Relaxed crystal structures

Cu10Sb3 (P63/m), relaxed in r2SCAN:
{"group": "P6_3/m", "cell": {"a": 10.021, "c": 4.247}, "sites": [["Cu", "2c", "1/3", "2/3", 0.25], ["Cu", "6h", 0.0244, 0.4421, 0.25], ["Cu", "6h", 0.1649, 0.0494, 0.25], ["Cu", "6h", 0.505, 0.2961, 0.25], ["Sb", "6h", 0.1071, 0.7435, 0.25]]}

Pt4Cu3Sb (R-3m), relaxed in r2SCAN:
{"group": "R-3m", "cell": {"a": 5.626, "c": 12.952}, "sites": [["Sb", "3a", 0, 0, 0], ["Cu", "9e", 0.5, 0, 0], ["Pt", "3b", 0, 0, 0.5], ["Pt", "9d", 0.5, 0, 0.5]]}

Pt4Cu3Sb (I4/mmm), relaxed in r2SCAN:
{"group": "I4/mmm", "cell": {"a": 4.02, "c": 14.355}, "sites": [["Pt", "8g", 0, 0.5, 0.1297], ["Cu", "2a", 0, 0, 0], ["Cu", "4e", 0, 0, 0.2488], ["Sb", "2b", 0, 0, 0.5]]}

Cu15Sb4BS20 (I-4), relaxed in r2SCAN:
{"group": "I-4", "cell": {"a": 11.807, "c": 10.638}, "sites": [["B", "2a", 0, 0, 0], ["Sb", "8g", 0.4057, 0.7986, 0.0029], ["Cu", "2b", 0, 0, 0.5], ["Cu", "8g", 0.3999, 0.7874, 0.499], ["Cu", "2c", 0, 0.5, 0.25], ["Cu", "2d", 0, 0.5, 0.75], ["Cu", "8g", 0.0996, 0.1909, 0.2357], ["Cu", "8g", 0.1936, 0.9045, 0.2368], ["S", "8g", 0.1297, 0.0419, 0.1062], ["S", "8g", 0.5654, 0.8498, 0.136], ["S", "8g", 0.2477, 0.7433, 0.1356], ["S", "8g", 0.4538, 0.6418, 0.8645], ["S", "8g", 0.3479, 0.9572, 0.8717]]}

Cu15Sb4BSe20 (I-4), relaxed in r2SCAN:
{"group": "I-4", "cell": {"a": 12.442, "c": 11.202}, "sites": [["B", "2a", 0, 0, 0], ["Sb", "8g", 0.4057, 0.799, 0.0028], ["Cu", "2b", 0, 0, 0.5], ["Cu", "8g", 0.3992, 0.7888, 0.4987], ["Cu", "2c", 0, 0.5, 0.25], ["Cu", "2d", 0, 0.5, 0.75], ["Cu", "8g", 0.0995, 0.1917, 0.2367], ["Cu", "8g", 0.1947, 0.9042, 0.2379], ["Se", "8g", 0.1319, 0.0425, 0.1081], ["Se", "8g", 0.5671, 0.8507, 0.1379], ["Se", "8g", 0.2459, 0.743, 0.1369], ["Se", "8g", 0.4542, 0.6398, 0.8628], ["Se", "8g", 0.347, 0.9594, 0.8699]]}

Cu15Sb4BTe20 (I-4), relaxed in r2SCAN:
{"group": "I-4", "cell": {"a": 13.375, "c": 11.989}, "sites": [["B", "2a", 0, 0, 0], ["Sb", "8g", 0.405, 0.8001, 0.0025], ["Cu", "2b", 0, 0, 0.5], ["Cu", "8g", 0.3986, 0.7914, 0.499], ["Cu", "2c", 0, 0.5, 0.25], ["Cu", "2d", 0, 0.5, 0.75], ["Cu", "8g", 0.0994, 0.1925, 0.2389], ["Cu", "8g", 0.1958, 0.9032, 0.24], ["Te", "8g", 0.1359, 0.0437, 0.1114], ["Te", "8g", 0.5688, 0.8519, 0.14], ["Te", "8g", 0.2431, 0.7426, 0.1389], ["Te", "8g", 0.4545, 0.6377, 0.8614], ["Te", "8g", 0.3456, 0.9624, 0.8666]]}

Cu9Sb3BTe12 (R3), relaxed in r2SCAN:
{"group": "R3", "cell": {"a": 15.044, "c": 10.34}, "sites": [["B", "3a", 0, 0, 0.9316], ["Sb", "9b", 0.1094, 0.157, 0.3193], ["Cu", "9b", 0.2273, 0.9231, 0.0018], ["Cu", "9b", 0.7764, 0.0737, -0.0021], ["Cu", "9b", 0.5463, 0.1601, -0.0002], ["Te", "9b", 0.2443, 0.9249, 0.2483], ["Te", "9b", 0.767, 0.0826, 0.2422], ["Te", "9b", 0.4641, 0.8545, 0.2556], ["Te", "9b", 0.8812, 0.8367, 0.9172]]}

Cu15Sb4SiTe20 (I-4), relaxed in r2SCAN:
{"group": "I-4", "cell": {"a": 13.502, "c": 12.026}, "sites": [["Si", "2a", 0, 0, 0], ["Sb", "8g", 0.4024, 0.8005, 0.0007], ["Cu", "2b", 0, 0, 0.5], ["Cu", "8g", 0.3982, 0.7967, 0.5005], ["Cu", "2c", 0, 0.5, 0.25], ["Cu", "2d", 0, 0.5, 0.75], ["Cu", "8g", 0.0987, 0.1967, 0.2448], ["Cu", "8g", 0.1983, 0.9006, 0.2455], ["Te", "8g", 0.1486, 0.0486, 0.1228], ["Te", "8g", 0.5647, 0.8528, 0.1376], ["Te", "8g", 0.2418, 0.744, 0.1376], ["Te", "8g", 0.4537, 0.638, 0.8633], ["Te", "8g", 0.3458, 0.9628, 0.8649]]}

Cu15Sb4BTe20 (P-4), relaxed in r2SCAN:
{"group": "P-4", "cell": {"a": 13.379, "c": 6.032}, "sites": [["B", "1a", 0, 0, 0], ["Sb", "4h", 0.3996, 0.804, 0.0022], ["Cu", "1c", 0.5, 0.5, 0], ["Cu", "4h", 0.2878, 0.0966, -0.0016], ["Cu", "2g", 0, 0.5, 0.502], ["Cu", "4h", 0.0919, 0.1855, 0.4996], ["Cu", "4h", 0.2984, 0.6023, 0.501], ["Te", "4h", 0.1339, 0.0452, 0.2245], ["Te", "4h", 0.5696, 0.8569, 0.2637], ["Te", "4h", 0.2349, 0.7518, 0.2783], ["Te", "4h", 0.4548, 0.6396, 0.7297], ["Te", "4h", 0.3413, 0.9633, 0.7197]]}

Cu15Sb4BTe20 (I-4), relaxed in r2SCAN:
{"group": "I-4", "cell": {"a": 13.495, "c": 11.834}, "sites": [["Cu", "2a", 0, 0, 0], ["Sb", "8g", 0.3941, 0.8005, -0.0022], ["B", "2b", 0, 0, 0.5], ["Cu", "8g", 0.3958, 0.7957, 0.5002], ["Cu", "2c", 0, 0.5, 0.25], ["Cu", "2d", 0, 0.5, 0.75], ["Cu", "8g", 0.1033, 0.1926, 0.2491], ["Cu", "8g", 0.1973, 0.9133, 0.2539], ["Te", "8g", 0.1499, 0.0512, 0.1183], ["Te", "8g", 0.5595, 0.8545, 0.1315], ["Te", "8g", 0.2354, 0.752, 0.1465], ["Te", "8g", 0.4612, 0.619, 0.8707], ["Te", "8g", 0.341, 0.9675, 0.8599]]}
